Relaxed structures: Fm-3m Al(110) on P61 In2Se3(10-10)

12 cells of Al(110) on 1 of In2Se3(10-10), with [1-1-1] along [1-210]; the film is strained by +4.5% and −0.9% in the plane and −0.9% along its normal. The learned potential PET-MAD placed the film on the substrate, for up to three pairs of terminations. DFT then relaxed up to 6 Å on each side of the interface, with the rest of the substrate held and the rest of the film rigid, and the same atoms of each slab alone.

The interface (Al108In48Se72), relaxed in r2SCAN+rVV10:
228
Lattice="7.2031 0 0 0 19.3163 0 0 0 50.4" pbc="T T F"
Se 5.067 2.857 6.808
Se 2.423 6.289 7.083
Se 4.628 10.372 7.069
Se 2.018 13.69 7.209
Se 2.478 18.684 7.216
Se 5.296 15.627 7.368
In 2.98 3.968 7.737
In 4.662 0.604 7.809
In 4.364 12.811 7.788
In 2.749 16.016 7.904
Se 5.8 6.843 8.983
Se 1.254 2.766 9.22
In 1.194 6.951 9.245
Se 1.232 9.594 9.166
In 5.759 9.678 9.247
In 6.253 16.294 9.624
In 1.425 19.25 9.617
Se 6.122 12.696 9.741
Se 5.993 19.046 9.774
Se 1.54 16.506 10.188
Se 5.126 3.634 11.178
In 4.76 6.54 11.35
Se 2.163 12.815 11.354
In 2.555 3.28 11.463
Se 2.17 6.09 11.507
In 2.267 10.158 11.469
Se 4.597 16.055 11.617
Se 2.922 0.422 11.692
Se 4.711 9.368 11.671
In 4.662 13.394 11.674
Se 6.079 18.993 13.442
In 6.081 3.753 13.586
Se 6.271 6.388 13.565
Se 0.728 10.049 13.552
Se 1.41 15.774 13.608
In 1.287 0.534 13.682
Se 1.401 3.168 13.835
In 1.052 12.889 13.758
In 6.03 16.108 13.828
Se 5.689 13.268 14.006
Se 2.241 6.829 15.266
Se 4.87 9.607 15.449
Se 4.669 2.896 15.555
In 4.794 6.973 15.625
In 2.225 9.669 15.65
In 4.978 0.011 15.79
In 2.409 16.631 15.815
Se 2.534 12.555 15.885
Se 2.333 19.265 15.991
Se 4.962 16.488 16.174
Se 1.514 3.61 17.434
In 1.173 6.45 17.612
Se 5.802 12.826 17.605
In 6.151 3.23 17.682
Se 5.793 6.116 17.832
In 5.916 10.192 17.758
Se 6.476 0.391 17.888
In 1.122 13.412 17.854
Se 0.932 16.046 17.875
Se 1.124 9.335 17.998
Se 2.478 18.993 19.681
In 2.48 3.753 19.824
Se 2.67 6.388 19.803
Se 4.329 10.049 19.79
Se 5.012 15.774 19.846
In 4.889 0.534 19.92
In 4.654 12.889 19.996
Se 5.002 3.168 20.073
In 2.428 16.108 20.066
Se 2.088 13.268 20.244
Se 5.843 6.829 21.504
Se 1.269 9.607 21.687
Se 1.067 2.896 21.793
In 1.193 6.973 21.863
In 5.827 9.669 21.888
In 1.377 0.011 22.028
Se 6.136 12.555 22.123
In 6.01 16.631 22.054
Se 5.934 19.265 22.229
Se 1.36 16.488 22.412
Se 5.115 3.61 23.672
Se 2.201 12.826 23.843
In 2.55 3.23 23.92
In 4.775 6.45 23.85
In 2.314 10.192 23.996
Se 2.874 0.391 24.126
Se 2.191 6.116 24.07
In 4.723 13.412 24.092
Se 4.534 16.046 24.113
Se 4.726 9.335 24.236
Se 6.109 18.974 25.806
Se 0.643 10.034 25.945
Se 1.452 15.801 26
In 6.089 3.762 26.065
Se 6.233 6.393 26.083
In 1.292 0.537 26.172
In 0.995 12.874 26.183
Se 1.41 3.169 26.337
In 6.083 16.099 26.258
Se 5.667 13.299 26.488
Se 2.281 6.937 27.781
In 2.29 9.846 27.929
Se 4.719 2.762 28.008
Se 4.88 9.847 27.963
In 4.837 7.239 28.133
In 4.944 19.277 28.116
Se 2.519 12.681 28.235
In 2.458 16.528 28.232
Se 2.294 19.18 28.49
Se 5.04 16.509 28.609
Se 0.679 9.66 30.104
Se 5.753 13.011 30.165
In 5.981 2.979 30.309
In 1.454 6.989 30.254
Se 5.936 6.459 30.38
Se 1.381 3.711 30.524
In 1.222 12.726 30.544
Se 6.191 0.079 30.56
In 4.822 10.466 30.633
Se 1.552 15.8 30.621
Al 2.438 2.251 32.407
Al 5.284 8.23 32.367
Al 0.481 4.978 32.525
Al 2.868 11.652 32.53
Al 5.31 13.282 32.526
Al 2.923 16.55 32.512
Al 5.142 18.146 32.496
Al 0.424 0.429 32.62
Al 2.82 6.803 32.615
Al 0.528 9.948 32.561
Al 4.952 3.508 32.691
Al 0.393 14.881 32.718
Al 5.294 10.808 33.848
Al 5.233 15.684 33.828
Al 2.763 18.959 33.802
Al 5.218 5.943 33.895
Al 0.377 7.565 33.878
Al 2.869 9.234 33.863
Al 0.452 12.43 33.871
Al 2.884 14.078 33.866
Al 0.375 17.333 33.894
Al 5.076 1.153 33.966
Al 0.211 2.748 34.006
Al 2.751 4.439 33.982
Al 5.202 8.411 35.236
Al 2.78 16.509 35.249
Al 0.328 0.372 35.34
Al 2.711 1.974 35.266
Al 0.361 5.191 35.317
Al 2.772 6.845 35.315
Al 0.407 10.014 35.295
Al 2.827 11.655 35.271
Al 5.238 13.248 35.278
Al 5.159 18.057 35.282
Al 5.115 3.575 35.361
Al 0.431 14.861 35.355
Al 2.809 9.241 36.645
Al 2.819 14.073 36.639
Al 5.153 1.163 36.691
Al 0.354 2.781 36.704
Al 2.758 4.4 36.681
Al 5.169 6.013 36.665
Al 0.363 7.62 36.653
Al 5.204 10.837 36.651
Al 0.399 12.432 36.664
Al 5.179 15.66 36.655
Al 0.376 17.274 36.658
Al 2.773 18.884 36.654
Al 0.377 0.372 38.043
Al 2.778 1.982 38.043
Al 5.179 3.591 38.043
Al 0.377 5.201 38.043
Al 2.778 6.811 38.043
Al 5.179 8.42 38.043
Al 0.377 10.03 38.043
Al 2.778 11.64 38.043
Al 5.179 13.249 38.043
Al 0.377 14.859 38.043
Al 2.778 16.469 38.043
Al 5.179 18.078 38.043
Al 5.179 1.175 39.462
Al 0.377 2.784 39.462
Al 2.778 4.394 39.462
Al 5.179 6.004 39.462
Al 0.377 7.614 39.462
Al 2.778 9.223 39.462
Al 5.179 10.833 39.462
Al 0.377 12.443 39.462
Al 2.778 14.052 39.462
Al 5.179 15.662 39.462
Al 0.377 17.272 39.462
Al 2.778 18.881 39.462
Al 0.377 0.37 40.817
Al 2.778 1.98 40.817
Al 5.179 3.589 40.817
Al 0.377 5.199 40.817
Al 2.778 6.809 40.817
Al 5.179 8.418 40.817
Al 0.377 10.028 40.817
Al 2.778 11.638 40.817
Al 5.179 13.247 40.817
Al 0.377 14.857 40.817
Al 2.778 16.467 40.817
Al 5.179 18.076 40.817
Al 5.172 1.171 42.282
Al 0.37 2.781 42.282
Al 2.771 4.391 42.282
Al 5.172 6 42.282
Al 0.37 7.61 42.282
Al 2.771 9.22 42.282
Al 5.172 10.829 42.282
Al 0.37 12.439 42.282
Al 2.771 14.049 42.282
Al 5.172 15.659 42.282
Al 0.37 17.268 42.282
Al 2.771 18.878 42.282
Al 0.371 0.365 43.562
Al 2.772 1.975 43.562
Al 5.173 3.585 43.562
Al 0.371 5.194 43.562
Al 2.772 6.804 43.562
Al 5.173 8.414 43.562
Al 0.371 10.023 43.562
Al 2.772 11.633 43.562
Al 5.173 13.243 43.562
Al 0.371 14.852 43.562
Al 2.772 16.462 43.562
Al 5.173 18.072 43.562

The strained slab of Fm-3m Al(110) alone (Al108), relaxed in r2SCAN+rVV10:
108
Lattice="7.2031 0 0 0 19.3163 0 0 0 25.6" pbc="T T F"
Al 0.361 0.39 7.282
Al 2.762 2 7.282
Al 5.163 3.61 7.282
Al 0.361 5.219 7.282
Al 2.762 6.829 7.282
Al 5.163 8.439 7.282
Al 0.361 10.048 7.282
Al 2.762 11.658 7.282
Al 5.163 13.268 7.282
Al 0.361 14.877 7.282
Al 2.762 16.487 7.282
Al 5.163 18.097 7.282
Al 5.162 1.195 8.623
Al 0.36 2.804 8.623
Al 2.761 4.414 8.623
Al 5.162 6.024 8.623
Al 0.36 7.634 8.623
Al 2.761 9.243 8.623
Al 5.162 10.853 8.623
Al 0.36 12.463 8.623
Al 2.761 14.072 8.623
Al 5.162 15.682 8.623
Al 0.36 17.292 8.623
Al 2.761 18.901 8.623
Al 0.36 0.39 10.013
Al 2.761 2 10.013
Al 5.162 3.609 10.013
Al 0.36 5.219 10.013
Al 2.761 6.829 10.013
Al 5.162 8.438 10.013
Al 0.36 10.048 10.013
Al 2.761 11.658 10.013
Al 5.162 13.267 10.013
Al 0.36 14.877 10.013
Al 2.761 16.487 10.013
Al 5.162 18.096 10.013
Al 5.162 1.194 11.399
Al 0.36 2.804 11.399
Al 2.761 4.414 11.399
Al 5.162 6.023 11.399
Al 0.36 7.633 11.399
Al 2.761 9.243 11.399
Al 5.162 10.852 11.399
Al 0.36 12.462 11.399
Al 2.761 14.072 11.399
Al 5.162 15.682 11.399
Al 0.36 17.291 11.399
Al 2.761 18.901 11.399
Al 0.36 0.389 12.794
Al 2.761 1.999 12.794
Al 5.162 3.609 12.794
Al 0.36 5.218 12.794
Al 2.761 6.828 12.794
Al 5.162 8.438 12.794
Al 0.36 10.047 12.794
Al 2.761 11.657 12.794
Al 5.162 13.267 12.794
Al 0.36 14.877 12.794
Al 2.761 16.486 12.794
Al 5.162 18.096 12.794
Al 5.162 1.192 14.213
Al 0.36 2.802 14.213
Al 2.761 4.412 14.213
Al 5.162 6.021 14.213
Al 0.36 7.631 14.213
Al 2.761 9.241 14.213
Al 5.162 10.85 14.213
Al 0.36 12.46 14.213
Al 2.761 14.07 14.213
Al 5.162 15.68 14.213
Al 0.36 17.289 14.213
Al 2.761 18.899 14.213
Al 0.36 0.387 15.568
Al 2.761 1.997 15.568
Al 5.162 3.607 15.568
Al 0.36 5.216 15.568
Al 2.761 6.826 15.568
Al 5.162 8.436 15.568
Al 0.36 10.045 15.568
Al 2.761 11.655 15.568
Al 5.162 13.265 15.568
Al 0.36 14.874 15.568
Al 2.761 16.484 15.568
Al 5.162 18.094 15.568
Al 5.155 1.189 17.032
Al 0.353 2.798 17.032
Al 2.754 4.408 17.032
Al 5.155 6.018 17.032
Al 0.353 7.628 17.032
Al 2.754 9.237 17.032
Al 5.155 10.847 17.032
Al 0.353 12.457 17.032
Al 2.754 14.066 17.032
Al 5.155 15.676 17.032
Al 0.353 17.286 17.032
Al 2.754 18.895 17.032
Al 0.354 0.383 18.313
Al 2.755 1.992 18.313
Al 5.156 3.602 18.313
Al 0.354 5.212 18.313
Al 2.755 6.821 18.313
Al 5.156 8.431 18.313
Al 0.354 10.041 18.313
Al 2.755 11.65 18.313
Al 5.156 13.26 18.313
Al 0.354 14.87 18.313
Al 2.755 16.48 18.313
Al 5.156 18.089 18.313

The interface (Al108In48Se72), relaxed in r2SCAN+rVV10:
228
Lattice="7.2031 0 0 0 19.3163 0 0 0 51.2" pbc="T T F"
Se 1.992 7.139 6.719
Se 1.872 12.246 6.871
Se 4.863 9.611 7.043
In 4.394 7.189 7.593
In 2.194 9.88 7.591
Se 1.607 3.582 8.819
Se 5.685 5.518 8.879
Se 6.052 0.214 8.979
Se 5.806 12.927 9.042
In 1.224 13.556 9.035
Se 1.3 16.096 8.975
In 0.967 6.34 9.053
In 5.927 10.398 9.339
In 6.468 2.644 9.375
Se 0.909 9.1 9.701
Se 2.375 19.102 11.011
Se 2.63 6.308 11.127
In 2.626 3.654 11.235
Se 4.257 10.029 11.216
Se 4.916 15.878 11.219
In 4.848 0.385 11.255
In 2.253 16.042 11.335
In 4.637 13.115 11.399
Se 2.059 13.185 11.506
Se 5.124 3.087 11.584
Se 5.843 6.829 12.854
Se 1.269 9.607 13.037
Se 1.067 2.896 13.142
In 1.193 6.973 13.212
In 5.827 9.669 13.238
In 1.377 0.011 13.377
In 6.01 16.631 13.403
Se 6.136 12.555 13.473
Se 5.934 19.265 13.578
Se 1.36 16.488 13.761
Se 5.115 3.61 15.021
In 4.775 6.45 15.2
Se 2.201 12.826 15.192
In 2.55 3.23 15.269
In 2.314 10.192 15.346
Se 2.191 6.116 15.42
In 4.723 13.412 15.441
Se 2.874 0.391 15.475
Se 4.534 16.046 15.463
Se 4.726 9.335 15.585
Se 6.079 18.993 17.268
In 6.081 3.753 17.412
Se 6.271 6.388 17.39
Se 0.728 10.049 17.378
Se 1.41 15.774 17.433
In 1.287 0.534 17.507
In 1.052 12.889 17.584
Se 1.401 3.168 17.661
In 6.03 16.108 17.654
Se 5.689 13.268 17.832
Se 2.241 6.829 19.092
Se 4.87 9.607 19.275
Se 4.669 2.896 19.38
In 4.794 6.973 19.45
In 2.225 9.669 19.476
In 4.978 0.011 19.616
In 2.409 16.631 19.641
Se 2.534 12.555 19.711
Se 2.333 19.265 19.816
Se 4.962 16.488 19.999
Se 1.514 3.61 21.26
In 1.173 6.45 21.438
Se 5.802 12.826 21.43
In 6.151 3.23 21.508
In 5.916 10.192 21.584
Se 6.476 0.391 21.713
Se 5.793 6.116 21.658
In 1.122 13.412 21.679
Se 0.932 16.046 21.701
Se 1.124 9.335 21.823
Se 2.478 18.993 23.506
In 2.48 3.753 23.65
Se 2.67 6.388 23.628
Se 4.329 10.049 23.616
In 4.889 0.534 23.745
Se 5.012 15.774 23.671
In 4.654 12.889 23.822
Se 5.002 3.168 23.899
In 2.428 16.108 23.892
Se 2.088 13.268 24.07
Se 5.843 6.829 25.33
Se 1.269 9.607 25.513
Se 1.067 2.896 25.618
In 1.193 6.973 25.688
In 5.827 9.669 25.714
In 1.377 0.011 25.854
Se 6.136 12.555 25.949
In 6.01 16.631 25.879
Se 5.934 19.265 26.054
Se 1.36 16.488 26.237
In 4.638 6.668 27.578
In 2.558 3.414 27.737
Se 3 0.63 27.806
Se 5.198 4.068 27.811
Se 4.602 15.705 27.883
Se 2.06 6.134 27.969
Se 4.878 9.171 28.182
Se 2.345 12.28 28.237
In 4.846 12.985 28.204
In 1.986 9.541 28.334
Se 6.189 18.997 29.297
Se 1.501 15.361 29.463
In 6.409 16.407 29.578
In 1.313 0.642 29.761
Se 1.365 3.218 30.23
In 6.101 4.07 30.237
Se 5.957 12.208 30.541
In 1.443 12.778 30.723
Se 4.462 2.398 31.279
Se 2.861 18.526 31.266
Se 6.326 6.436 31.407
Se 1.447 9.687 31.516
Se 5.237 15.548 31.747
In 2.16 15.962 31.907
In 5.664 19.282 31.899
Al 5.126 12.215 33.111
Al 2.623 13.485 33.267
Al 4.952 7.332 33.407
Al 2.745 8.895 33.386
Al 0.163 10.568 33.414
Al 0.277 5.73 33.46
Al 7.149 15.42 33.483
Al 0.254 1.04 33.63
Al 4.908 2.637 33.612
Al 2.495 4.167 33.56
Al 4.903 17.119 33.611
Al 2.47 18.744 33.633
Al 5.03 9.822 34.681
Al 0.176 12.993 34.714
Al 2.551 6.583 34.794
Al 0.149 8.149 34.802
Al 2.648 11.319 34.81
Al 4.878 14.524 34.837
Al 2.575 16.22 34.818
Al 0.145 17.812 34.807
Al 4.929 0.19 34.897
Al 2.55 1.805 34.885
Al 0.093 3.402 34.853
Al 4.902 5.005 34.862
Al 4.985 12.163 36.149
Al 2.518 13.785 36.118
Al 2.506 4.21 36.25
Al 0.115 5.792 36.23
Al 4.952 7.432 36.19
Al 2.562 8.971 36.168
Al 0.192 10.6 36.168
Al 0.16 15.411 36.195
Al 0.131 0.941 36.266
Al 4.918 2.583 36.299
Al 4.951 17.023 36.262
Al 2.558 18.635 36.29
Al 0.155 13.011 37.545
Al 4.93 0.143 37.621
Al 2.539 1.762 37.614
Al 0.118 3.381 37.608
Al 4.929 5.006 37.601
Al 2.521 6.603 37.601
Al 0.152 8.211 37.565
Al 4.948 9.807 37.568
Al 2.55 11.403 37.563
Al 4.949 14.602 37.587
Al 2.571 16.207 37.597
Al 0.153 17.828 37.583
Al 0.137 0.957 38.975
Al 4.939 2.567 38.975
Al 2.538 4.177 38.975
Al 0.137 5.786 38.975
Al 4.939 7.396 38.975
Al 2.538 9.006 38.975
Al 0.137 10.616 38.975
Al 4.939 12.225 38.975
Al 2.538 13.835 38.975
Al 0.137 15.444 38.975
Al 4.939 17.054 38.975
Al 2.538 18.664 38.975
Al 4.939 0.154 40.393
Al 2.538 1.764 40.393
Al 0.137 3.374 40.393
Al 4.939 4.983 40.393
Al 2.538 6.593 40.393
Al 0.137 8.203 40.393
Al 4.939 9.812 40.393
Al 2.538 11.422 40.393
Al 0.137 13.032 40.393
Al 4.939 14.642 40.393
Al 2.538 16.251 40.393
Al 0.137 17.861 40.393
Al 0.137 0.959 41.748
Al 4.939 2.569 41.748
Al 2.538 4.179 41.748
Al 0.137 5.788 41.748
Al 4.939 7.398 41.748
Al 2.538 9.008 41.748
Al 0.137 10.617 41.748
Al 4.939 12.227 41.748
Al 2.538 13.837 41.748
Al 0.137 15.447 41.748
Al 4.939 17.056 41.748
Al 2.538 18.666 41.748
Al 4.932 0.158 43.213
Al 2.531 1.768 43.213
Al 0.13 3.377 43.213
Al 4.932 4.987 43.213
Al 2.531 6.597 43.213
Al 0.13 8.206 43.213
Al 4.932 9.816 43.213
Al 2.531 11.426 43.213
Al 0.13 13.035 43.213
Al 4.932 14.645 43.213
Al 2.531 16.255 43.213
Al 0.13 17.864 43.213
Al 0.131 0.964 44.493
Al 4.933 2.574 44.493
Al 2.532 4.183 44.493
Al 0.131 5.793 44.493
Al 4.933 7.403 44.493
Al 2.532 9.012 44.493
Al 0.131 10.622 44.493
Al 4.933 12.232 44.493
Al 2.532 13.841 44.493
Al 0.131 15.451 44.493
Al 4.933 17.061 44.493
Al 2.532 18.671 44.493
